Relaxed structures: Rb2CdCl2Br2

In Rb2CdCl2Br2, every Rb atom was replaced by Na, K or Cs. Each began in the structure of Rb2CdCl2Br2, and the atoms and the lattice relaxed within its symmetry.

Rb2CdCl2Br2 (I4/mmm), relaxed in LDA (VASP):
{"group": "I4/mmm", "cell": {"a": 5.113, "c": 16.346}, "sites": [["Br", "4e", 0, 0, 0.1644], ["Cd", "2a", 0, 0, 0], ["Cl", "4c", 0, 0.5, 0], ["Rb", "4e", 0, 0, 0.3658]]}

Rb2CdCl2Br2 (I4/mmm), relaxed in SOGGA (VASP):
{"group": "I4/mmm", "cell": {"a": 5.204, "c": 16.705}, "sites": [["Br", "4e", 0, 0, 0.1618], ["Cd", "2a", 0, 0, 0], ["Cl", "4c", 0, 0.5, 0], ["Rb", "4e", 0, 0, 0.3658]]}

Rb2CdCl2Br2 (I4/mmm), relaxed in r2SCAN+D3(BJ)-ATM (our DFT code):
{"group": "I4/mmm", "cell": {"a": 5.216, "c": 16.857}, "sites": [["Br", "4e", 0, 0, 0.1626], ["Cd", "2a", 0, 0, 0], ["Cl", "4c", 0, 0.5, 0], ["Rb", "4e", 0, 0, 0.3647]]}

Rb2CdCl2Br2 (I4/mmm), relaxed in PBE0 (our DFT code):
{"group": "I4/mmm", "cell": {"a": 5.29, "c": 17.039}, "sites": [["Br", "4e", 0, 0, 0.1603], ["Cd", "2a", 0, 0, 0], ["Cl", "4c", 0, 0.5, 0], ["Rb", "4e", 0, 0, 0.3648]]}

Rb2CdCl2Br2 (I4/mmm), relaxed in WC (SIESTA):
{"group": "I4/mmm", "cell": {"a": 5.255, "c": 16.806}, "sites": [["Br", "4e", 0, 0, 0.1615], ["Cd", "2a", 0, 0, 0], ["Cl", "4c", 0, 0.5, 0], ["Rb", "4e", 0, 0, 0.3673]]}

Na2CdCl2Br2 (I4/mmm), unstable to distortion according to a learned potential, relaxed in PBEsol (our DFT code):
{"group": "I4/mmm", "cell": {"a": 5.144, "c": 14.996}, "sites": [["Br", "4e", 0, 0, 0.1782], ["Cd", "2a", 0, 0, 0], ["Cl", "4c", 0, 0.5, 0], ["Na", "4e", 0, 0, 0.3675]]}

Na2CdCl2Br2 (I4/mmm), unstable to distortion according to a learned potential, relaxed in SOGGA (VASP):
{"group": "I4/mmm", "cell": {"a": 5.129, "c": 14.958}, "sites": [["Br", "4e", 0, 0, 0.1784], ["Cd", "2a", 0, 0, 0], ["Cl", "4c", 0, 0.5, 0], ["Na", "4e", 0, 0, 0.368]]}

Na2CdCl2Br2 (I4/mmm), unstable to distortion according to a learned potential, relaxed in PBE0 (our DFT code):
{"group": "I4/mmm", "cell": {"a": 5.209, "c": 15.129}, "sites": [["Br", "4e", 0, 0, 0.178], ["Cd", "2a", 0, 0, 0], ["Cl", "4c", 0, 0.5, 0], ["Na", "4e", 0, 0, 0.366]]}

Na2CdCl2Br2 (I4/mmm), unstable to distortion according to a learned potential, relaxed in HSE06 (our DFT code):
{"group": "I4/mmm", "cell": {"a": 5.213, "c": 15.133}, "sites": [["Br", "4e", 0, 0, 0.1781], ["Cd", "2a", 0, 0, 0], ["Cl", "4c", 0, 0.5, 0], ["Na", "4e", 0, 0, 0.366]]}

Na2CdCl2Br2 (I4/mmm), unstable to distortion according to a learned potential, relaxed in WC (SIESTA):
{"group": "I4/mmm", "cell": {"a": 5.175, "c": 15.171}, "sites": [["Br", "4e", 0, 0, 0.177], ["Cd", "2a", 0, 0, 0], ["Cl", "4c", 0, 0.5, 0], ["Na", "4e", 0, 0, 0.3676]]}

K2CdCl2Br2 (I4/mmm), unstable to distortion according to a learned potential, relaxed in SOGGA (VASP):
{"group": "I4/mmm", "cell": {"a": 5.166, "c": 16.197}, "sites": [["Br", "4e", 0, 0, 0.1665], ["Cd", "2a", 0, 0, 0], ["Cl", "4c", 0, 0.5, 0], ["K", "4e", 0, 0, 0.3667]]}

K2CdCl2Br2 (I4/mmm), unstable to distortion according to a learned potential, relaxed in PBE0 (our DFT code):
{"group": "I4/mmm", "cell": {"a": 5.244, "c": 16.481}, "sites": [["Br", "4e", 0, 0, 0.1653], ["Cd", "2a", 0, 0, 0], ["Cl", "4c", 0, 0.5, 0], ["K", "4e", 0, 0, 0.3655]]}

K2CdCl2Br2 (I4/mmm), unstable to distortion according to a learned potential, relaxed in WC (SIESTA):
{"group": "I4/mmm", "cell": {"a": 5.217, "c": 16.293}, "sites": [["Br", "4e", 0, 0, 0.1661], ["Cd", "2a", 0, 0, 0], ["Cl", "4c", 0, 0.5, 0], ["K", "4e", 0, 0, 0.3681]]}

Cs2CdCl2Br2 (I4/mmm), relaxed in PBEsol (our DFT code):
{"group": "I4/mmm", "cell": {"a": 5.29, "c": 17.329}, "sites": [["Br", "4e", 0, 0, 0.1559], ["Cd", "2a", 0, 0, 0], ["Cl", "4c", 0, 0.5, 0], ["Cs", "4e", 0, 0, 0.3644]]}

Cs2CdCl2Br2 (I4/mmm), relaxed in LDA (VASP):
{"group": "I4/mmm", "cell": {"a": 5.186, "c": 16.963}, "sites": [["Br", "4e", 0, 0, 0.1585], ["Cd", "2a", 0, 0, 0], ["Cl", "4c", 0, 0.5, 0], ["Cs", "4e", 0, 0, 0.3638]]}

Cs2CdCl2Br2 (I4/mmm), relaxed in SOGGA (VASP):
{"group": "I4/mmm", "cell": {"a": 5.277, "c": 17.298}, "sites": [["Br", "4e", 0, 0, 0.156], ["Cd", "2a", 0, 0, 0], ["Cl", "4c", 0, 0.5, 0], ["Cs", "4e", 0, 0, 0.3646]]}

Cs2CdCl2Br2 (I4/mmm), relaxed in r2SCAN+D3(BJ)-ATM (our DFT code):
{"group": "I4/mmm", "cell": {"a": 5.313, "c": 17.519}, "sites": [["Br", "4e", 0, 0, 0.1562], ["Cd", "2a", 0, 0, 0], ["Cl", "4c", 0, 0.5, 0], ["Cs", "4e", 0, 0, 0.3632]]}

Cs2CdCl2Br2 (I4/mmm), relaxed in PBE0 (our DFT code):
{"group": "I4/mmm", "cell": {"a": 5.382, "c": 17.702}, "sites": [["Br", "4e", 0, 0, 0.1539], ["Cd", "2a", 0, 0, 0], ["Cl", "4c", 0, 0.5, 0], ["Cs", "4e", 0, 0, 0.364]]}

Cs2CdCl2Br2 (I4/mmm), relaxed in HSE06 (our DFT code):
{"group": "I4/mmm", "cell": {"a": 5.387, "c": 17.718}, "sites": [["Br", "4e", 0, 0, 0.1539], ["Cd", "2a", 0, 0, 0], ["Cl", "4c", 0, 0.5, 0], ["Cs", "4e", 0, 0, 0.3639]]}

Cs2CdCl2Br2 (I4/mmm), relaxed in WC (SIESTA):
{"group": "I4/mmm", "cell": {"a": 5.319, "c": 17.401}, "sites": [["Br", "4e", 0, 0, 0.1559], ["Cd", "2a", 0, 0, 0], ["Cl", "4c", 0, 0.5, 0], ["Cs", "4e", 0, 0, 0.366]]}

K2CdCl2Br2 (I4/mmm), held on the lattice of Rb2CdCl2Br2, relaxed in r2SCAN (our DFT code):
{"group": "I4/mmm", "cell": {"a": 5.249, "c": 16.963}, "sites": [["Br", "4e", 0, 0, 0.1626], ["Cd", "2a", 0, 0, 0], ["Cl", "4c", 0, 0.5, 0], ["K", "4e", 0, 0, 0.3658]]}

K2CdCl2Br2 (I4/mmm), held on the lattice of Rb2CdCl2Br2, relaxed in PBEsol (our DFT code):
{"group": "I4/mmm", "cell": {"a": 5.213, "c": 16.73}, "sites": [["Br", "4e", 0, 0, 0.1626], ["Cd", "2a", 0, 0, 0], ["Cl", "4c", 0, 0.5, 0], ["K", "4e", 0, 0, 0.3666]]}

K2CdCl2Br2 (I4/mmm), held on the lattice of Rb2CdCl2Br2, relaxed in SOGGA (VASP):
{"group": "I4/mmm", "cell": {"a": 5.204, "c": 16.707}, "sites": [["Br", "4e", 0, 0, 0.1626], ["Cd", "2a", 0, 0, 0], ["Cl", "4c", 0, 0.5, 0], ["K", "4e", 0, 0, 0.3669]]}

K2CdCl2Br2 (I4/mmm), held on the lattice of Rb2CdCl2Br2, relaxed in PBE0 (our DFT code):
{"group": "I4/mmm", "cell": {"a": 5.29, "c": 17.04}, "sites": [["Br", "4e", 0, 0, 0.1612], ["Cd", "2a", 0, 0, 0], ["Cl", "4c", 0, 0.5, 0], ["K", "4e", 0, 0, 0.3661]]}

K2CdCl2Br2 (I4/mmm), held on the lattice of Rb2CdCl2Br2, relaxed in HSE06 (our DFT code):
{"group": "I4/mmm", "cell": {"a": 5.294, "c": 17.052}, "sites": [["Br", "4e", 0, 0, 0.1612], ["Cd", "2a", 0, 0, 0], ["Cl", "4c", 0, 0.5, 0], ["K", "4e", 0, 0, 0.366]]}

K2CdCl2Br2 (I4/mmm), held on the lattice of Rb2CdCl2Br2, relaxed in WC (SIESTA):
{"group": "I4/mmm", "cell": {"a": 5.255, "c": 16.809}, "sites": [["Br", "4e", 0, 0, 0.162], ["Cd", "2a", 0, 0, 0], ["Cl", "4c", 0, 0.5, 0], ["K", "4e", 0, 0, 0.3692]]}
